Relaxed structures from a DFT study of these cases:
- a 2-atom Co cluster on bare RuO2(110)
- a single Co adatom on bare RuO2(110)
- a 3-atom Co cluster on bare RuO2(110)
- a 4-atom Co cluster on bare RuO2(110)
- a 5-atom Co cluster on bare RuO2(110)
- a 6-atom Co cluster on bare RuO2(110)

They can include metastable forms and reference structures, such as a clean host or a free molecule. Learned potentials proposed many of the starting structures, and made any amorphous part.

A slab (CoO72Ru36, net moment 1.3 μB), relaxed in PBEsol with the first 36 atoms held:
109
Lattice="11.253 0 0 -4.1649 10.4539 0 0 0 27.3" pbc="T T F"
O 0 0 2
O 8.684 1.742 2
O 6.114 3.484 2
O 3.544 5.227 2
O 0.975 6.969 2
O -1.595 8.711 2
O 2.367 0.725 3.229
Ru 4.342 0.871 3.229
Ru 9.968 0.871 3.229
O 6.316 1.017 3.229
O -0.202 2.467 3.229
Ru 1.772 2.613 3.229
Ru 7.399 2.613 3.229
O 3.747 2.759 3.229
O 8.481 4.21 3.229
Ru -0.797 4.356 3.229
Ru 4.829 4.356 3.229
O 1.177 4.502 3.229
O 5.912 5.952 3.229
Ru 2.259 6.098 3.229
Ru 7.886 6.098 3.229
O -1.393 6.244 3.229
O 3.342 7.694 3.229
Ru -0.31 7.84 3.229
Ru 5.316 7.84 3.229
O 7.291 7.986 3.229
O 0.772 9.437 3.229
Ru -2.88 9.582 3.229
Ru 2.747 9.582 3.229
O 4.721 9.728 3.229
O 0 0 4.457
O 8.684 1.742 4.457
O 6.114 3.484 4.457
O 3.544 5.227 4.457
O 0.975 6.969 4.457
O -1.595 8.711 4.457
O 4.342 0.871 5.108
O 1.774 2.614 5.109
O -0.798 4.358 5.109
O 7.886 6.098 5.108
O 5.317 7.838 5.109
O 2.745 9.582 5.109
Ru 3.06 1.744 6.315
Ru 0.488 3.486 6.313
Ru -2.082 5.23 6.315
Ru 6.601 6.966 6.315
Ru 4.031 8.71 6.313
Ru 1.459 10.452 6.315
Ru 0 0 6.385
O 1.968 0.139 6.371
O 6.715 1.603 6.371
Ru 8.684 1.742 6.385
O -0.6 1.88 6.37
O 4.15 3.347 6.38
Ru 6.119 3.481 6.403
O 8.085 3.622 6.371
O 1.577 5.091 6.371
Ru 3.545 5.226 6.398
O 5.515 5.359 6.38
O -0.996 6.836 6.38
Ru 0.974 6.97 6.398
O 2.942 7.105 6.371
O 7.687 8.574 6.371
Ru -1.6 8.714 6.403
O 0.369 8.849 6.38
O 5.119 10.315 6.37
O 4.342 0.871 7.534
O 1.776 2.616 7.527
O -0.796 4.36 7.527
O 7.886 6.098 7.534
O 5.315 7.836 7.527
O 2.743 9.58 7.527
O 8.662 1.757 8.321
O 3.544 5.227 8.323
O 0.975 6.969 8.323
O -4.143 10.439 8.321
O 6.118 3.481 8.351
O -1.599 8.714 8.351
Ru 4.342 0.871 9.4
Ru 1.772 2.615 9.39
Ru -0.796 4.356 9.39
Ru 7.886 6.098 9.4
Ru 5.315 7.84 9.39
Ru 2.746 9.581 9.39
Ru 9.968 0.871 9.489
O -0.188 2.488 9.49
O 4.707 9.708 9.49
O 2.379 0.749 9.555
O 6.305 0.993 9.555
Ru 7.397 2.614 9.615
O 3.729 2.734 9.555
O 8.499 4.229 9.555
Ru 4.822 4.36 9.616
O 1.159 4.475 9.555
O 5.928 5.978 9.555
Ru 2.26 6.098 9.626
O -1.409 6.218 9.555
O 3.36 7.721 9.555
Ru -0.303 7.835 9.616
O 7.272 7.967 9.555
O 0.79 9.461 9.555
Ru -2.878 9.582 9.615
O 6.108 3.488 10.682
O 3.54 5.229 10.718
O 0.979 6.966 10.717
O -1.589 8.708 10.683
O 8.671 1.751 10.941
O -4.152 10.445 10.941
Co 9.968 0.871 11.749

A slab (CoO72Ru36, net moment 3.7 μB), relaxed in PBEsol with the first 36 atoms held:
109
Lattice="11.253 0 0 -4.1649 10.4539 0 0 0 27.3" pbc="T T F"
O 0 0 2
O 8.684 1.742 2
O 6.114 3.484 2
O 3.544 5.227 2
O 0.975 6.969 2
O -1.595 8.711 2
O 2.367 0.725 3.229
Ru 4.342 0.871 3.229
Ru 9.968 0.871 3.229
O 6.316 1.017 3.229
O -0.202 2.467 3.229
Ru 1.772 2.613 3.229
Ru 7.399 2.613 3.229
O 3.747 2.759 3.229
O 8.481 4.21 3.229
Ru -0.797 4.356 3.229
Ru 4.829 4.356 3.229
O 1.177 4.502 3.229
O 5.912 5.952 3.229
Ru 2.259 6.098 3.229
Ru 7.886 6.098 3.229
O -1.393 6.244 3.229
O 3.342 7.694 3.229
Ru -0.31 7.84 3.229
Ru 5.316 7.84 3.229
O 7.291 7.986 3.229
O 0.772 9.437 3.229
Ru -2.88 9.582 3.229
Ru 2.747 9.582 3.229
O 4.721 9.728 3.229
O 0 0 4.457
O 8.684 1.742 4.457
O 6.114 3.484 4.457
O 3.544 5.227 4.457
O 0.975 6.969 4.457
O -1.595 8.711 4.457
O 4.342 0.871 5.107
O 1.765 2.609 5.111
O -0.799 4.354 5.109
O 7.885 6.096 5.109
O 5.316 7.838 5.109
O 2.747 9.58 5.108
Ru 5.627 -0.001 6.312
Ru 3.051 1.741 6.317
Ru 0.484 3.48 6.322
Ru 9.169 5.224 6.316
Ru 6.601 6.967 6.315
Ru 4.032 8.71 6.316
O 1.97 0.136 6.378
O 6.715 1.604 6.371
Ru 8.684 1.736 6.393
O -0.602 1.876 6.379
O 4.141 3.346 6.377
Ru 6.111 3.482 6.398
O 8.082 3.616 6.381
O 1.575 5.086 6.379
Ru 3.543 5.224 6.402
O 5.511 5.362 6.377
O -0.994 6.83 6.376
Ru 0.975 6.966 6.396
O 2.943 7.104 6.375
O 7.691 8.571 6.373
Ru -1.595 8.709 6.402
O 0.372 8.847 6.378
O 5.123 10.312 6.373
Ru -4.16 10.451 6.393
O 4.349 0.882 7.526
O 1.771 2.628 7.541
O -0.798 4.358 7.534
O 7.884 6.101 7.534
O 5.317 7.839 7.534
O 2.752 9.587 7.532
O 8.659 1.735 8.326
O 6.107 3.488 8.32
O 3.547 5.223 8.327
O 0.979 6.965 8.318
O -1.583 8.709 8.331
O -4.153 10.45 8.321
Ru 4.366 0.868 9.387
Ru -0.799 4.415 9.405
Ru 7.884 6.124 9.4
Ru 5.317 7.83 9.399
Ru 2.753 9.582 9.397
O 2.424 0.734 9.53
O -0.224 2.538 9.52
Ru 1.828 2.622 9.457
O 5.934 5.979 9.55
O -1.413 6.26 9.545
O 3.36 7.719 9.543
O 0.808 9.462 9.535
Ru 9.937 0.824 9.56
O 6.318 0.999 9.561
Ru 7.407 2.635 9.613
O 3.744 2.733 9.603
O 8.502 4.264 9.555
Ru 4.844 4.365 9.618
O 1.164 4.491 9.581
Ru 2.256 6.107 9.622
Ru -0.287 7.851 9.608
O 7.266 7.987 9.568
Ru -2.87 9.592 9.616
O 4.71 9.682 9.56
O 8.695 1.765 10.682
O 6.139 3.508 10.716
O 3.547 5.233 10.688
O 0.986 6.987 10.732
O -1.574 8.727 10.663
O -4.102 10.444 10.945
Co 0.283 1.76 11.102

A slab (CoO72Ru36, net moment 2.9 μB), relaxed in PBEsol with the first 36 atoms held:
109
Lattice="11.253 0 0 -4.1649 10.4539 0 0 0 27.3" pbc="T T F"
O 0 0 2
O 8.684 1.742 2
O 6.114 3.484 2
O 3.544 5.227 2
O 0.975 6.969 2
O -1.595 8.711 2
O 2.367 0.725 3.229
Ru 4.342 0.871 3.229
Ru 9.968 0.871 3.229
O 6.316 1.017 3.229
O -0.202 2.467 3.229
Ru 1.772 2.613 3.229
Ru 7.399 2.613 3.229
O 3.747 2.759 3.229
O 8.481 4.21 3.229
Ru -0.797 4.356 3.229
Ru 4.829 4.356 3.229
O 1.177 4.502 3.229
O 5.912 5.952 3.229
Ru 2.259 6.098 3.229
Ru 7.886 6.098 3.229
O -1.393 6.244 3.229
O 3.342 7.694 3.229
Ru -0.31 7.84 3.229
Ru 5.316 7.84 3.229
O 7.291 7.986 3.229
O 0.772 9.437 3.229
Ru -2.88 9.582 3.229
Ru 2.747 9.582 3.229
O 4.721 9.728 3.229
O 0 0 4.457
O 8.684 1.742 4.457
O 6.114 3.484 4.457
O 3.544 5.227 4.457
O 0.975 6.969 4.457
O -1.595 8.711 4.457
O 4.342 0.871 5.108
O 1.774 2.614 5.108
O -0.798 4.358 5.108
O 7.886 6.098 5.108
O 5.317 7.838 5.108
O 2.745 9.582 5.108
Ru 3.06 1.744 6.315
Ru 0.488 3.486 6.312
Ru -2.082 5.23 6.315
Ru 6.601 6.966 6.315
Ru 4.031 8.71 6.312
Ru 1.459 10.452 6.315
Ru 0 0 6.387
O 1.968 0.139 6.372
O 6.716 1.603 6.371
Ru 8.684 1.742 6.388
O -0.6 1.881 6.37
O 4.151 3.348 6.38
Ru 6.119 3.481 6.405
O 8.084 3.622 6.372
O 1.576 5.09 6.371
Ru 3.544 5.227 6.399
O 5.514 5.359 6.38
O -0.995 6.837 6.38
Ru 0.974 6.969 6.399
O 2.943 7.105 6.371
O 7.688 8.574 6.371
Ru -1.6 8.714 6.405
O 0.369 8.848 6.38
O 5.119 10.315 6.37
O 4.342 0.871 7.532
O 1.776 2.616 7.526
O -0.796 4.361 7.526
O 7.886 6.098 7.532
O 5.315 7.835 7.526
O 2.743 9.58 7.525
O 8.662 1.757 8.32
O 3.542 5.228 8.324
O 0.977 6.968 8.324
O -4.143 10.439 8.32
O 6.118 3.482 8.352
O -1.599 8.714 8.352
Ru 4.342 0.871 9.399
Ru 1.772 2.615 9.389
Ru -0.796 4.356 9.389
Ru 7.886 6.098 9.399
Ru 5.315 7.84 9.389
Ru 2.747 9.581 9.389
Ru 9.968 0.871 9.487
O -0.188 2.488 9.484
O 4.707 9.708 9.484
O 2.38 0.75 9.554
O 6.304 0.992 9.554
Ru 7.4 2.613 9.616
O 3.728 2.735 9.552
O 8.5 4.23 9.554
Ru 4.823 4.36 9.615
O 1.159 4.474 9.557
O 5.927 5.978 9.552
Ru 2.26 6.098 9.631
O -1.408 6.218 9.551
O 3.361 7.722 9.557
Ru -0.304 7.836 9.615
O 7.272 7.966 9.554
O 0.791 9.461 9.551
Ru -2.881 9.583 9.616
O 6.11 3.487 10.678
O 3.539 5.23 10.719
O 0.98 6.966 10.719
O -1.591 8.709 10.679
O 8.668 1.753 10.946
O -4.149 10.443 10.946
Co 9.968 0.871 11.748

A slab (CoO72Ru36, net moment 4.2 μB), relaxed in PBEsol with the first 36 atoms held:
109
Lattice="11.253 0 0 -4.1649 10.4539 0 0 0 27.3" pbc="T T F"
O 0 0 2
O 8.684 1.742 2
O 6.114 3.484 2
O 3.544 5.227 2
O 0.975 6.969 2
O -1.595 8.711 2
O 2.367 0.725 3.229
Ru 4.342 0.871 3.229
Ru 9.968 0.871 3.229
O 6.316 1.017 3.229
O -0.202 2.467 3.229
Ru 1.772 2.613 3.229
Ru 7.399 2.613 3.229
O 3.747 2.759 3.229
O 8.481 4.21 3.229
Ru -0.797 4.356 3.229
Ru 4.829 4.356 3.229
O 1.177 4.502 3.229
O 5.912 5.952 3.229
Ru 2.259 6.098 3.229
Ru 7.886 6.098 3.229
O -1.393 6.244 3.229
O 3.342 7.694 3.229
Ru -0.31 7.84 3.229
Ru 5.316 7.84 3.229
O 7.291 7.986 3.229
O 0.772 9.437 3.229
Ru -2.88 9.582 3.229
Ru 2.747 9.582 3.229
O 4.721 9.728 3.229
O 0 0 4.457
O 8.684 1.742 4.457
O 6.114 3.484 4.457
O 3.544 5.227 4.457
O 0.975 6.969 4.457
O -1.595 8.711 4.457
O 4.343 0.872 5.106
O 1.766 2.609 5.111
O -0.8 4.355 5.108
O 7.884 6.094 5.108
O 5.316 7.837 5.108
O 2.746 9.58 5.107
Ru 5.627 -0.001 6.31
Ru 3.051 1.741 6.315
Ru 0.484 3.481 6.319
Ru 9.168 5.224 6.315
Ru 6.6 6.966 6.312
Ru 4.031 8.709 6.313
O 1.97 0.136 6.373
O 6.716 1.604 6.37
Ru 8.686 1.734 6.395
O -0.601 1.875 6.374
O 4.141 3.346 6.374
Ru 6.111 3.481 6.402
O 8.082 3.614 6.379
O 1.574 5.087 6.375
Ru 3.542 5.225 6.403
O 5.51 5.36 6.375
O -0.995 6.831 6.375
Ru 0.973 6.966 6.4
O 2.941 7.104 6.374
O 7.691 8.57 6.369
Ru -1.597 8.71 6.406
O 0.37 8.847 6.376
O 5.123 10.31 6.37
Ru -4.16 10.45 6.393
O 4.349 0.88 7.522
O 1.769 2.626 7.538
O -0.799 4.358 7.531
O 7.884 6.101 7.532
O 5.317 7.839 7.53
O 2.752 9.586 7.528
O 8.662 1.732 8.328
O 6.111 3.486 8.325
O 3.546 5.227 8.325
O 0.973 6.968 8.323
O -1.586 8.71 8.334
O -4.152 10.45 8.316
Ru 4.367 0.87 9.384
Ru -0.798 4.416 9.403
Ru 7.884 6.126 9.4
Ru 5.317 7.832 9.396
Ru 2.754 9.583 9.396
O 2.426 0.737 9.534
O -0.223 2.54 9.516
Ru 1.831 2.624 9.453
O 5.932 5.98 9.541
O -1.413 6.261 9.545
O 3.361 7.719 9.539
O 0.81 9.463 9.532
Ru 9.946 0.822 9.562
O 6.318 1 9.558
Ru 7.412 2.633 9.612
O 3.745 2.736 9.597
O 8.502 4.267 9.553
Ru 4.84 4.372 9.615
O 1.165 4.493 9.578
Ru 2.261 6.106 9.622
Ru -0.291 7.855 9.609
O 7.264 7.988 9.57
Ru -2.878 9.6 9.621
O 4.711 9.682 9.557
O 8.697 1.759 10.677
O 6.141 3.511 10.7
O 3.547 5.235 10.699
O 0.987 6.99 10.722
O -1.578 8.733 10.654
O -4.095 10.449 10.963
Co 0.284 1.766 11.097

A slab (CoO72Ru36, net moment 12 μB), relaxed in r2SCAN+rVV10 with the first 36 atoms held:
109
Lattice="11.253 0 0 -4.1649 10.4539 0 0 0 27.3" pbc="T T F"
O 0 0 2
O 8.684 1.742 2
O 6.114 3.484 2
O 3.544 5.227 2
O 0.975 6.969 2
O -1.595 8.711 2
O 2.367 0.725 3.229
Ru 4.342 0.871 3.229
Ru 9.968 0.871 3.229
O 6.316 1.017 3.229
O -0.202 2.467 3.229
Ru 1.772 2.613 3.229
Ru 7.399 2.613 3.229
O 3.747 2.759 3.229
O 8.481 4.21 3.229
Ru -0.797 4.356 3.229
Ru 4.829 4.356 3.229
O 1.177 4.502 3.229
O 5.912 5.952 3.229
Ru 2.259 6.098 3.229
Ru 7.886 6.098 3.229
O -1.393 6.244 3.229
O 3.342 7.694 3.229
Ru -0.31 7.84 3.229
Ru 5.316 7.84 3.229
O 7.291 7.986 3.229
O 0.772 9.437 3.229
Ru -2.88 9.582 3.229
Ru 2.747 9.582 3.229
O 4.721 9.728 3.229
O 0 0 4.457
O 8.684 1.742 4.457
O 6.114 3.484 4.457
O 3.544 5.227 4.457
O 0.975 6.969 4.457
O -1.595 8.711 4.457
O 4.342 0.871 5.102
O 1.772 2.611 5.101
O -0.799 4.354 5.101
O 7.886 6.098 5.102
O 5.318 7.841 5.101
O 2.747 9.584 5.101
Ru 5.626 0.001 6.327
Ru 3.058 1.741 6.327
Ru 0.487 3.483 6.325
Ru -2.083 5.227 6.328
Ru 6.603 6.969 6.328
Ru 4.033 8.713 6.325
Ru 0.001 0 6.408
O 1.976 0.144 6.382
O 6.708 1.598 6.383
Ru 8.683 1.742 6.408
O -0.596 1.887 6.383
O 4.139 3.34 6.383
Ru 6.114 3.484 6.424
O 8.086 3.631 6.385
O 1.569 5.079 6.37
Ru 3.543 5.228 6.417
O 5.518 5.373 6.387
O -0.999 6.823 6.386
Ru 0.976 6.968 6.417
O 2.95 7.117 6.37
O 7.686 8.566 6.386
Ru -1.595 8.712 6.424
O 0.381 8.856 6.384
O 5.115 10.309 6.383
O 4.342 0.871 7.568
O 1.771 2.611 7.563
O -0.799 4.353 7.563
O 7.886 6.098 7.568
O 5.318 7.843 7.564
O 2.748 9.584 7.563
O 8.676 1.749 8.34
O 3.534 5.236 8.343
O 0.985 6.96 8.344
O -4.157 10.446 8.34
O 6.107 3.493 8.369
O -1.589 8.702 8.369
Ru 4.342 0.871 9.422
Ru 1.776 2.612 9.415
Ru -0.799 4.357 9.416
Ru 7.886 6.098 9.422
Ru 5.318 7.839 9.416
Ru 2.743 9.583 9.415
Ru 9.969 0.871 9.54
O 2.377 0.733 9.607
O 6.307 1.009 9.607
O -0.193 2.477 9.573
Ru 7.371 2.633 9.636
O 3.726 2.742 9.619
O 8.484 4.22 9.603
O 1.16 4.476 9.627
O 5.919 5.978 9.615
O -1.4 6.218 9.615
O 3.359 7.719 9.627
O 7.288 7.976 9.603
O 0.793 9.454 9.619
Ru -2.852 9.563 9.636
O 4.712 9.719 9.573
Ru 4.805 4.372 9.678
Ru 2.26 6.098 9.681
Ru -0.286 7.824 9.677
O 6.077 3.514 10.768
O 3.527 5.243 10.816
O 0.992 6.953 10.816
O -1.558 8.681 10.767
O 11.24 0.008 10.912
O 8.697 1.734 10.912
Co 9.968 0.871 11.898

A slab (CoO72Ru36, net moment 3.9 μB), relaxed in RPBE with the first 36 atoms held:
109
Lattice="11.253 0 0 -4.1649 10.4539 0 0 0 27.3" pbc="T T F"
O 0 0 2
O 8.684 1.742 2
O 6.114 3.484 2
O 3.544 5.227 2
O 0.975 6.969 2
O -1.595 8.711 2
O 2.367 0.725 3.229
Ru 4.342 0.871 3.229
Ru 9.968 0.871 3.229
O 6.316 1.017 3.229
O -0.202 2.467 3.229
Ru 1.772 2.613 3.229
Ru 7.399 2.613 3.229
O 3.747 2.759 3.229
O 8.481 4.21 3.229
Ru -0.797 4.356 3.229
Ru 4.829 4.356 3.229
O 1.177 4.502 3.229
O 5.912 5.952 3.229
Ru 2.259 6.098 3.229
Ru 7.886 6.098 3.229
O -1.393 6.244 3.229
O 3.342 7.694 3.229
Ru -0.31 7.84 3.229
Ru 5.316 7.84 3.229
O 7.291 7.986 3.229
O 0.772 9.437 3.229
Ru -2.88 9.582 3.229
Ru 2.747 9.582 3.229
O 4.721 9.728 3.229
O 0 0 4.457
O 8.684 1.742 4.457
O 6.114 3.484 4.457
O 3.544 5.227 4.457
O 0.975 6.969 4.457
O -1.595 8.711 4.457
O 4.342 0.871 5.146
O 1.775 2.614 5.146
O -0.798 4.358 5.146
O 7.886 6.098 5.146
O 5.317 7.838 5.146
O 2.744 9.582 5.146
O 1.97 0.143 6.442
O 6.714 1.599 6.442
Ru 3.06 1.744 6.391
O -0.598 1.884 6.435
Ru 0.488 3.485 6.388
O 8.087 3.625 6.442
O 1.574 5.087 6.44
Ru -2.081 5.231 6.392
Ru 6.6 6.965 6.391
O 2.945 7.109 6.44
O 7.684 8.571 6.442
Ru 4.031 8.71 6.388
O 5.117 10.312 6.435
Ru 1.459 10.452 6.391
Ru -0.001 0 6.457
Ru 8.684 1.742 6.457
O 4.149 3.345 6.453
Ru 6.12 3.48 6.481
Ru 3.544 5.227 6.477
O 5.517 5.361 6.453
O -0.997 6.834 6.453
Ru 0.975 6.969 6.477
Ru -1.601 8.715 6.482
O 0.37 8.851 6.453
O 1.775 2.616 7.649
O -0.796 4.359 7.649
O 5.315 7.837 7.649
O 2.744 9.58 7.649
O 4.342 0.871 7.655
O 7.886 6.098 7.656
O 8.674 1.748 8.44
O 3.539 5.231 8.445
O 0.981 6.965 8.445
O -4.155 10.447 8.44
O 6.126 3.477 8.479
O -1.606 8.719 8.479
Ru 1.772 2.615 9.542
Ru -0.796 4.356 9.542
Ru 5.315 7.84 9.542
Ru 2.747 9.581 9.542
Ru 4.342 0.871 9.553
Ru 7.886 6.098 9.554
O 2.375 0.749 9.73
Ru 9.969 0.871 9.667
O 6.309 0.993 9.73
O -0.19 2.485 9.667
O 3.731 2.74 9.723
O 8.501 4.226 9.73
O 1.159 4.475 9.743
O 5.924 5.974 9.723
O -1.405 6.222 9.723
O 3.36 7.721 9.744
O 7.271 7.97 9.73
O 0.788 9.456 9.723
O 4.709 9.711 9.667
Ru 7.406 2.608 9.794
Ru 4.821 4.361 9.784
Ru 2.26 6.098 9.825
Ru -0.302 7.835 9.784
Ru -2.887 9.587 9.794
O 6.112 3.486 10.88
O 3.535 5.233 10.943
O 0.984 6.963 10.943
O -1.593 8.71 10.88
O 8.646 1.768 11.211
O -4.127 10.428 11.211
Co 9.968 0.871 11.999

A slab (Co2O72Ru36, net moment 7.3 μB), relaxed in PBEsol with the first 36 atoms held:
110
Lattice="11.253 0 0 -4.1649 10.4539 0 0 0 27.3" pbc="T T F"
O 0 0 2
O 8.684 1.742 2
O 6.114 3.484 2
O 3.544 5.227 2
O 0.975 6.969 2
O -1.595 8.711 2
O 2.367 0.725 3.229
Ru 4.342 0.871 3.229
Ru 9.968 0.871 3.229
O 6.316 1.017 3.229
O -0.202 2.467 3.229
Ru 1.772 2.613 3.229
Ru 7.399 2.613 3.229
O 3.747 2.759 3.229
O 8.481 4.21 3.229
Ru -0.797 4.356 3.229
Ru 4.829 4.356 3.229
O 1.177 4.502 3.229
O 5.912 5.952 3.229
Ru 2.259 6.098 3.229
Ru 7.886 6.098 3.229
O -1.393 6.244 3.229
O 3.342 7.694 3.229
Ru -0.31 7.84 3.229
Ru 5.316 7.84 3.229
O 7.291 7.986 3.229
O 0.772 9.437 3.229
Ru -2.88 9.582 3.229
Ru 2.747 9.582 3.229
O 4.721 9.728 3.229
O 0 0 4.457
O 8.684 1.742 4.457
O 6.114 3.484 4.457
O 3.544 5.227 4.457
O 0.975 6.969 4.457
O -1.595 8.711 4.457
O 4.349 0.866 5.109
O 1.785 2.605 5.102
O -0.802 4.359 5.104
O 7.876 6.105 5.109
O 5.311 7.843 5.11
O 2.749 9.581 5.111
Ru 3.066 1.736 6.308
Ru 0.488 3.484 6.297
Ru 9.166 5.23 6.307
Ru 6.595 6.973 6.321
Ru 4.031 8.711 6.319
Ru 1.466 10.451 6.322
Ru 11.25 0.003 6.404
O 1.966 0.137 6.371
O 6.718 1.603 6.379
Ru 8.688 1.743 6.395
O -0.6 1.883 6.372
O 4.144 3.35 6.37
Ru 6.114 3.482 6.396
O 8.082 3.622 6.37
O 1.573 5.087 6.373
Ru 3.54 5.229 6.404
O 5.51 5.362 6.385
O -0.995 6.832 6.371
Ru 0.975 6.965 6.395
O 2.943 7.107 6.368
O 7.69 8.577 6.386
Ru -1.593 8.712 6.396
O 0.377 8.846 6.379
O 5.119 10.316 6.368
O 4.354 0.863 7.544
O 1.779 2.608 7.504
O -0.796 4.354 7.506
O 7.873 6.107 7.525
O 2.748 9.582 7.545
O 5.309 7.845 7.55
O 8.696 1.736 8.32
O 6.082 3.468 8.324
O 3.546 5.249 8.338
O 0.986 6.96 8.32
O -1.592 8.746 8.325
O 7.069 10.444 8.338
Ru 4.364 0.856 9.418
Ru 1.818 2.582 9.361
Ru -0.72 4.303 9.432
Ru 7.857 6.117 9.412
Ru 5.285 7.862 9.425
Ru 2.763 9.572 9.408
O -0.13 2.462 9.529
O 8.466 4.236 9.464
O 1.209 4.437 9.529
O -1.423 6.248 9.464
O 2.411 0.726 9.551
Ru 9.966 0.905 9.634
O 6.32 0.977 9.578
Ru 7.382 2.581 9.575
O 3.762 2.718 9.552
Ru 4.834 4.366 9.608
O 5.912 6 9.568
Ru 2.227 6.087 9.634
O 3.322 7.71 9.622
Ru -0.286 7.867 9.575
O 7.246 7.967 9.567
O 0.811 9.448 9.578
Ru -2.888 9.574 9.609
O 4.699 9.741 9.623
O 0.007 0.013 10.672
O 6.136 3.511 10.689
O 3.535 5.215 10.673
O -1.612 8.68 10.689
O 8.834 1.981 10.887
O 0.809 6.74 10.887
Co 9.063 3.829 11.236
Co -0.825 5.847 11.237

A slab (Co2O72Ru36, net moment 7.3 μB), relaxed in PBEsol with the first 36 atoms held:
110
Lattice="11.253 0 0 -4.1649 10.4539 0 0 0 27.3" pbc="T T F"
O 0 0 2
O 8.684 1.742 2
O 6.114 3.484 2
O 3.544 5.227 2
O 0.975 6.969 2
O -1.595 8.711 2
O 2.367 0.725 3.229
Ru 4.342 0.871 3.229
Ru 9.968 0.871 3.229
O 6.316 1.017 3.229
O -0.202 2.467 3.229
Ru 1.772 2.613 3.229
Ru 7.399 2.613 3.229
O 3.747 2.759 3.229
O 8.481 4.21 3.229
Ru -0.797 4.356 3.229
Ru 4.829 4.356 3.229
O 1.177 4.502 3.229
O 5.912 5.952 3.229
Ru 2.259 6.098 3.229
Ru 7.886 6.098 3.229
O -1.393 6.244 3.229
O 3.342 7.694 3.229
Ru -0.31 7.84 3.229
Ru 5.316 7.84 3.229
O 7.291 7.986 3.229
O 0.772 9.437 3.229
Ru -2.88 9.582 3.229
Ru 2.747 9.582 3.229
O 4.721 9.728 3.229
O 0 0 4.457
O 8.684 1.742 4.457
O 6.114 3.484 4.457
O 3.544 5.227 4.457
O 0.975 6.969 4.457
O -1.595 8.711 4.457
O 4.333 0.878 5.109
O 1.768 2.617 5.111
O -0.795 4.354 5.111
O 7.892 6.093 5.109
O 5.329 7.832 5.102
O 2.741 9.587 5.104
Ru 5.622 0.004 6.306
Ru 3.051 1.746 6.323
Ru 0.488 3.485 6.32
Ru -2.078 5.224 6.323
Ru 6.61 6.964 6.31
Ru 4.032 8.711 6.298
Ru 11.249 0.003 6.405
O 1.967 0.136 6.386
O 6.714 1.606 6.371
Ru 8.685 1.739 6.395
O -0.601 1.881 6.37
O 4.146 3.351 6.386
Ru 6.116 3.486 6.396
O 8.086 3.62 6.378
O 1.575 5.089 6.37
Ru 3.54 5.231 6.405
O 5.51 5.365 6.374
O -0.99 6.83 6.378
Ru 0.979 6.97 6.393
O 2.945 7.11 6.37
O 7.688 8.577 6.375
Ru -1.595 8.71 6.396
O 0.372 8.85 6.37
O 5.118 10.314 6.371
O 4.329 0.88 7.527
O -0.796 4.356 7.546
O 7.899 6.09 7.545
O 5.323 7.837 7.507
O 2.749 9.582 7.505
O 1.767 2.619 7.552
O 0.002 0.021 8.342
O 8.698 1.733 8.319
O 6.114 3.52 8.325
O 3.526 5.22 8.34
O 0.989 6.963 8.318
O -1.625 8.699 8.324
Ru 4.317 0.889 9.417
Ru 1.743 2.635 9.427
Ru -0.78 4.345 9.407
Ru 7.909 6.083 9.419
Ru 5.363 7.809 9.364
Ru 2.824 9.534 9.427
O 6.293 1.022 9.455
O 3.415 7.693 9.529
O 0.761 9.46 9.459
O 4.753 9.665 9.527
O 2.372 0.775 9.57
Ru 9.935 0.859 9.632
O -0.221 2.483 9.625
Ru 7.423 2.641 9.572
O 3.703 2.74 9.568
O 8.519 4.221 9.578
Ru 4.82 4.346 9.61
O 1.156 4.516 9.625
O 5.956 5.953 9.556
Ru 2.258 6.139 9.633
O -1.388 6.204 9.579
Ru -0.326 7.808 9.571
O 7.308 7.946 9.557
Ru -2.871 9.596 9.611
O 6.095 3.446 10.691
O 3.552 5.243 10.674
O -1.565 8.741 10.693
O 7.081 10.442 10.675
O 8.503 1.515 10.887
O 1.129 7.225 10.889
Co 6.856 0.631 11.245
Co 1.339 9.076 11.243
